Relaxed structures: Fm-3m VN(100) on F-43m InP(110)

6 cells of VN(100) on 2 of InP(110), with [011] along [001]; the film is strained by +1.5% and −4.3% in the plane and +0.9% along its normal. The learned potential PET-MAD placed the film on the substrate, for up to three pairs of terminations. DFT then relaxed up to 6 Å on each side of the interface, with the rest of the substrate held and the rest of the film rigid, and the same atoms of each slab alone.

The interface (22 In, 36 N, 22 P and 36 V atoms), relaxed in r2SCAN+rVV10:
116
Lattice="0 5.886 0 -8.3241 0 0 0 0 48" pbc="T T F"
P -6.245 4.235 6.993
P -2.083 4.235 6.993
In -4.165 5.468 7.654
In -0.003 5.468 7.654
In -6.24 2.93 9.213
In -2.079 2.93 9.213
P -8.322 1.466 9.313
P -4.16 1.466 9.313
P -6.242 4.383 11.347
P -2.08 4.383 11.347
In -8.322 5.865 11.407
In -4.16 5.865 11.407
P -4.162 1.472 13.453
P 0 1.472 13.453
In -6.243 2.943 13.453
In -2.081 2.943 13.453
In -4.162 0 15.534
In 0 0 15.534
P -6.243 4.415 15.534
P -2.081 4.415 15.534
P -4.162 1.472 17.615
P 0 1.472 17.615
In -6.243 2.943 17.615
In -2.081 2.943 17.615
In -4.162 0 19.696
In 0 0 19.696
P -6.243 4.415 19.696
P -2.081 4.415 19.696
P -4.162 1.472 21.777
P 0 1.472 21.777
In -6.243 2.943 21.777
In -2.081 2.943 21.777
In -4.162 5.865 23.833
In 0 5.863 23.837
P -6.244 4.396 23.878
P -2.08 4.395 23.878
P 0 1.444 25.913
P -4.162 1.525 25.877
In -6.278 2.936 25.99
In -2.047 2.936 25.991
In -4.163 5.627 27.627
In -0.001 0.072 28.064
P -6.242 4.352 28.101
P -2.084 4.352 28.103
N -4.168 2.533 30.346
N -6.95 2.454 30.439
N -1.386 2.453 30.442
N -4.166 5.428 30.519
V -5.649 3.858 30.564
V -2.683 3.865 30.569
V -0.004 1.152 30.664
N -6.943 5.467 30.694
N -1.394 5.469 30.699
V -5.483 1.065 30.76
V -2.856 1.071 30.758
V -0.007 3.945 30.795
V -6.834 2.488 32.525
V -1.501 2.472 32.525
V -4.171 2.56 32.479
V -4.168 5.327 32.528
V -7.099 5.449 32.622
V -1.24 5.45 32.629
N -5.534 0.993 32.697
N -2.808 0.991 32.696
N -0.003 1.106 32.681
N -0.008 3.858 32.734
N -5.583 3.994 32.658
N -2.752 3.987 32.664
N -1.422 2.446 34.708
N -6.908 2.483 34.714
N -4.166 2.569 34.678
N -4.165 5.316 34.709
N -6.957 5.483 34.748
N -1.388 5.492 34.746
V -5.377 0.996 34.83
V -2.978 0.986 34.828
V -8.319 1.157 34.841
V -2.645 3.938 34.839
V -5.652 3.975 34.839
V -0.043 3.96 34.822
N -5.555 1.027 36.8
N -2.78 1.027 36.8
N -0.006 1.027 36.8
V -6.942 2.498 36.8
V -4.168 2.498 36.8
V -1.393 2.498 36.8
N -5.555 3.97 36.8
N -2.78 3.97 36.8
N -0.006 3.97 36.8
V -6.942 5.441 36.8
V -4.168 5.441 36.8
V -1.393 5.441 36.8
N -6.94 2.495 38.841
N -4.166 2.495 38.841
N -1.391 2.495 38.841
N -6.94 5.438 38.841
N -4.166 5.438 38.841
N -1.391 5.438 38.841
V -5.556 1.023 38.973
V -2.781 1.023 38.973
V -0.006 1.023 38.973
V -5.556 3.966 38.973
V -2.781 3.966 38.973
V -0.006 3.966 38.973
V -6.941 2.498 40.775
V -4.167 2.498 40.775
V -1.392 2.498 40.775
V -6.941 5.441 40.775
V -4.167 5.441 40.775
V -1.392 5.441 40.775
N -5.551 1.028 41.034
N -2.776 1.028 41.034
N -0.001 1.028 41.034
N -5.551 3.971 41.034
N -2.776 3.971 41.034
N -0.001 3.971 41.034

The strained slab of Fm-3m VN(100) alone (36 N and 36 V atoms), relaxed in r2SCAN+rVV10:
72
Lattice="0 5.886 0 -8.3241 0 0 0 0 24" pbc="T T F"
N -6.95 2.189 6.702
N -4.159 2.211 6.661
N -1.375 2.203 6.707
N -6.919 5.127 6.7
N -1.408 5.132 6.693
N -4.167 5.178 6.729
V -0.009 0.645 6.992
V -5.564 0.769 6.983
V -2.766 0.788 6.983
V -8.316 3.643 6.98
V -5.531 3.668 6.974
V -2.794 3.703 6.974
V -6.843 2.237 8.777
V -1.464 2.175 8.779
V -4.18 2.252 8.783
V -4.149 5.01 8.798
V -7.052 5.235 8.797
V -1.294 5.229 8.798
N -5.521 0.709 8.92
N -2.824 0.706 8.925
N -8.317 0.852 8.942
N -5.596 3.724 8.925
N -2.717 3.687 8.921
N -0.007 3.652 8.909
N -1.418 2.187 10.949
N -4.164 2.288 10.939
N -4.161 5.04 10.935
N -6.962 5.215 10.949
N -1.376 5.215 10.948
N -6.903 2.216 10.95
V -5.379 0.709 11.08
V -2.96 0.702 11.085
V -8.314 0.889 11.096
V -5.665 3.713 11.105
V -2.645 3.675 11.103
V -0.024 3.687 11.079
N -5.55 0.759 13.044
N -2.775 0.759 13.044
N 0 0.759 13.044
V -6.937 2.231 13.044
V -4.163 2.231 13.044
V -1.388 2.231 13.044
N -5.55 3.702 13.044
N -2.775 3.702 13.044
N 0 3.702 13.044
V -6.937 5.174 13.044
V -4.163 5.174 13.044
V -1.388 5.174 13.044
N -6.935 2.227 15.086
N -4.16 2.227 15.086
N -1.386 2.227 15.086
N -6.935 5.17 15.086
N -4.16 5.17 15.086
N -1.386 5.17 15.086
V -5.55 0.755 15.217
V -2.776 0.755 15.217
V -0.001 0.755 15.217
V -5.55 3.698 15.217
V -2.776 3.698 15.217
V -0.001 3.698 15.217
V -6.936 2.23 17.02
V -4.161 2.23 17.02
V -1.387 2.23 17.02
V -6.936 5.173 17.02
V -4.161 5.173 17.02
V -1.387 5.173 17.02
N -8.32 0.76 17.279
N -5.545 0.76 17.279
N -2.771 0.76 17.279
N -8.32 3.703 17.279
N -5.545 3.703 17.279
N -2.771 3.703 17.279
